Relaxed structures: La3GeN

In La3GeN, every La atom was replaced by Y, Ce or Nd. Each began in the structure of La3GeN, and the atoms and the lattice relaxed within its symmetry.

La3GeN (Pm-3m), unstable to distortion according to a learned potential, relaxed in r2SCAN (VASP):
{"group": "Pm-3m", "cell": {"a": 5.023}, "sites": [["Ge", "1a", 0, 0, 0], ["La", "3c", 0, 0.5, 0.5], ["N", "1b", 0.5, 0.5, 0.5]]}

La3GeN (Pm-3m), unstable to distortion according to a learned potential, relaxed in rMS-RPBEl (VASP):
{"group": "Pm-3m", "cell": {"a": 5.018}, "sites": [["Ge", "1a", 0, 0, 0], ["La", "3c", 0, 0.5, 0.5], ["N", "1b", 0.5, 0.5, 0.5]]}

Y3GeN (Pm-3m), unstable to distortion according to a learned potential, relaxed in r2SCAN (VASP):
{"group": "Pm-3m", "cell": {"a": 4.707}, "sites": [["Ge", "1a", 0, 0, 0], ["N", "1b", 0.5, 0.5, 0.5], ["Y", "3c", 0, 0.5, 0.5]]}

Ce3GeN (Pm-3m), spin-polarized, relaxed in PBEsol (VASP):
{"group": "Pm-3m", "cell": {"a": 4.734}, "sites": [["Ce", "3c", 0, 0.5, 0.5], ["Ge", "1a", 0, 0, 0], ["N", "1b", 0.5, 0.5, 0.5]]}

Ce3GeN (Pm-3m), spin-polarized, relaxed in r2SCAN (VASP) (doubtful):
{"group": "Pm-3m", "cell": {"a": 4.85}, "sites": [["Ce", "3c", 0, 0.5, 0.5], ["Ge", "1a", 0, 0, 0], ["N", "1b", 0.5, 0.5, 0.5]]}

Nd3GeN (Pm-3m), spin-polarized, unstable to distortion according to a learned potential, relaxed in r2SCAN (VASP):
{"group": "Pm-3m", "cell": {"a": 4.895}, "sites": [["Ge", "1a", 0, 0, 0], ["N", "1b", 0.5, 0.5, 0.5], ["Nd", "3c", 0, 0.5, 0.5]]}

Y3GeN (Pm-3m), held on the lattice of La3GeN, relaxed in PBEsol (VASP):
{"group": "Pm-3m", "cell": {"a": 4.963}, "sites": [["Ge", "1a", 0, 0, 0], ["N", "1b", 0.5, 0.5, 0.5], ["Y", "3c", 0, 0.5, 0.5]]}

Y3GeN (Pm-3m), held on the lattice of La3GeN, relaxed in r2SCAN (VASP):
{"group": "Pm-3m", "cell": {"a": 5.024}, "sites": [["Ge", "1a", 0, 0, 0], ["N", "1b", 0.5, 0.5, 0.5], ["Y", "3c", 0, 0.5, 0.5]]}
